Relaxed crystal structures

Sr4Ru4O11 (Pm), relaxed in r2SCAN:
{"group": "Pm", "cell": {"a": 5.55, "b": 7.868, "c": 5.564, "beta": 90.17}, "sites": [["Sr", "1a", 0, 0, 0], ["Sr", "1a", 0.5003, 0, 0.4877], ["Sr", "1b", 0.0438, 0.5, 0.9835], ["Sr", "1b", 0.5416, 0.5, 0.4821], ["Ru", "2c", 0.0206, 0.2531, 0.4913], ["Ru", "2c", 0.5211, 0.2559, 0.9883], ["O", "1a", 0.0295, 0, 0.5505], ["O", "1a", 0.5175, 0, 0.9432], ["O", "1b", 0.0088, 0.5, 0.4276], ["O", "2c", 0.2438, 0.2343, 0.2113], ["O", "2c", 0.3006, 0.2892, 0.7154], ["O", "2c", 0.7401, 0.2287, 0.2684], ["O", "2c", 0.7939, 0.2843, 0.7699]]}

SrRu3O6 (C2/m), relaxed in r2SCAN:
{"group": "C2/m", "cell": {"a": 5.123, "b": 8.978, "c": 6.165, "beta": 107.63}, "sites": [["Sr", "2c", 0, 0, 0.5], ["Ru", "2b", 0, 0.5, 0], ["Ru", "4g", 0, 0.1604, 0], ["O", "4i", 0.2451, 0, 0.199], ["O", "8j", 0.228, 0.3297, 0.1845]]}

SrRu2O4 (P21/m), relaxed in r2SCAN:
{"group": "P2_1/m", "cell": {"a": 5.341, "b": 5.856, "c": 6.11, "beta": 107.6}, "sites": [["Sr", "2e", 0.716, 0.25, 0.5148], ["Ru", "2a", 0, 0, 0], ["Ru", "2e", 0.5171, 0.25, 0.9987], ["O", "4f", 0.3954, 0.0085, 0.1989], ["O", "2e", 0.9199, 0.25, 0.2024], ["O", "2e", 0.1318, 0.25, 0.8197]]}

Sr3Ru8O18 (C2/m), relaxed in r2SCAN:
{"group": "C2/m", "cell": {"a": 5.208, "b": 8.925, "c": 17.412, "beta": 101.6}, "sites": [["Sr", "4i", 0.1031, 0, 0.1506], ["Sr", "2c", 0, 0, 0.5], ["Ru", "4g", 0, 0.3328, 0], ["Ru", "4i", 0.5516, 0, 0.3262], ["Ru", "8j", 0.5725, 0.335, 0.326], ["O", "4i", 0.4212, 0, 0.0628], ["O", "8j", 0.8515, 0.1893, 0.0628], ["O", "4i", 0.8479, 0, 0.2652], ["O", "8j", 0.8583, 0.3285, 0.2608], ["O", "4i", 0.2728, 0, 0.3954], ["O", "8j", 0.279, 0.3358, 0.3887]]}

Sr3Ru8O16 (P-1), relaxed in r2SCAN:
{"group": "P-1", "cell": {"a": 4.969, "b": 6.285, "c": 11.702, "alpha": 93.04, "beta": 87.08, "gamma": 89.86}, "sites": [["Sr", "1a", 0, 0, 0], ["Sr", "2i", 0.1941, 0.2437, 0.5091], ["Ru", "2i", 0.658, 0.0225, 0.2532], ["Ru", "2i", 0.7225, 0.5203, 0.2539], ["Ru", "2i", 0.2258, 0.2383, 0.2535], ["Ru", "2i", 0.161, 0.7354, 0.2524], ["O", "2i", 0.0012, 0.0081, 0.3453], ["O", "2i", 0.049, 0.4924, 0.3542], ["O", "2i", 0.5506, 0.2853, 0.352], ["O", "2i", 0.4923, 0.7664, 0.3392], ["O", "2i", 0.3342, 0.9744, 0.1562], ["O", "2i", 0.3793, 0.4948, 0.1763], ["O", "2i", 0.8345, 0.7662, 0.1589], ["O", "2i", 0.8843, 0.2478, 0.1701]]}

Sr4Ru3O12 (R-3), relaxed in r2SCAN:
{"group": "R-3", "cell": {"a": 5.541, "c": 26.734}, "sites": [["Sr", "6c", 0, 0, 0.2888], ["Sr", "6c", 0, 0, 0.1334], ["Ru", "3a", 0, 0, 0], ["Ru", "6c", 0, 0, 0.4213], ["O", "18f", 0.2015, 0.3308, 0.041], ["O", "18f", 0.4651, 0.9944, 0.1222]]}

Sr3Ru2O9 (R-3m), relaxed in r2SCAN:
{"group": "R-3m", "cell": {"a": 5.497, "c": 19.882}, "sites": [["Sr", "3a", 0, 0, 0], ["Sr", "6c", 0, 0, 0.2146], ["Ru", "6c", 0, 0, 0.3953], ["O", "9e", 0.5, 0, 0], ["O", "18h", 0.1642, 0.8358, 0.5577]]}

Sr6Ru5O18 (R-3), relaxed in r2SCAN:
{"group": "R-3", "cell": {"a": 5.571, "c": 40.423}, "sites": [["Sr", "6c", 0, 0, 0.362], ["Sr", "6c", 0, 0, 0.0874], ["Sr", "6c", 0, 0, 0.1871], ["Ru", "3a", 0, 0, 0], ["Ru", "6c", 0, 0, 0.277], ["Ru", "6c", 0, 0, 0.4475], ["O", "18f", 0.7859, 0.6647, 0.0271], ["O", "18f", 0.5454, 0.0024, 0.0816], ["O", "18f", 0.1263, 0.3384, 0.1364]]}

Sr6Ru5O18 (P21/c), relaxed in r2SCAN:
{"group": "P2_1/a", "cell": {"a": 9.624, "b": 5.52, "c": 14.025, "beta": 103.74}, "sites": [["Sr", "4e", 0.366, 0.0155, 0.0869], ["Sr", "4e", 0.0933, -0.0061, 0.263], ["Sr", "4e", 0.8146, 0.0032, 0.438], ["Ru", "2a", 0, 0, 0], ["Ru", "4e", 0.7281, -0.0019, 0.1685], ["Ru", "4e", 0.456, 0.0026, 0.3423], ["O", "4e", 0.1061, 0.2238, 0.1006], ["O", "4e", 0.0876, 0.724, 0.082], ["O", "4e", 0.8368, -0.0002, 0.0634], ["O", "4e", 0.8585, 0.2312, 0.2414], ["O", "4e", 0.8413, 0.7326, 0.232], ["O", "4e", 0.6146, -0.0053, 0.2628], ["O", "4e", 0.5604, 0.2428, 0.4155], ["O", "4e", 0.5473, 0.7418, 0.4107], ["O", "4e", 0.3061, 0.0081, 0.4023]]}

Sr6Ru5O18 (P3), relaxed in r2SCAN:
{"group": "P3", "cell": {"a": 5.62, "c": 13.675}, "sites": [["Sr", "1a", 0, 0, 0.26], ["Sr", "1a", 0, 0, 0.7466], ["Sr", "1b", "1/3", "2/3", 0.0953], ["Sr", "1b", "1/3", "2/3", 0.385], ["Sr", "1c", "2/3", "1/3", 0.5556], ["Sr", "1c", "2/3", "1/3", 0.9087], ["Ru", "1a", 0, 0, 0.0044], ["Ru", "1a", 0, 0, 0.4965], ["Ru", "1b", "1/3", "2/3", 0.8447], ["Ru", "1b", "1/3", "2/3", 0.6598], ["Ru", "1c", "2/3", "1/3", 0.1735], ["O", "3d", 0.787, 0.6726, 0.0793], ["O", "3d", 0.5491, 0.0071, 0.2387], ["O", "3d", 0.7851, 0.6912, 0.4228], ["O", "3d", 0.2188, 0.3307, 0.5896], ["O", "3d", 0.449, 0.9829, 0.7563], ["O", "3d", 0.2094, 0.3258, 0.9199]]}
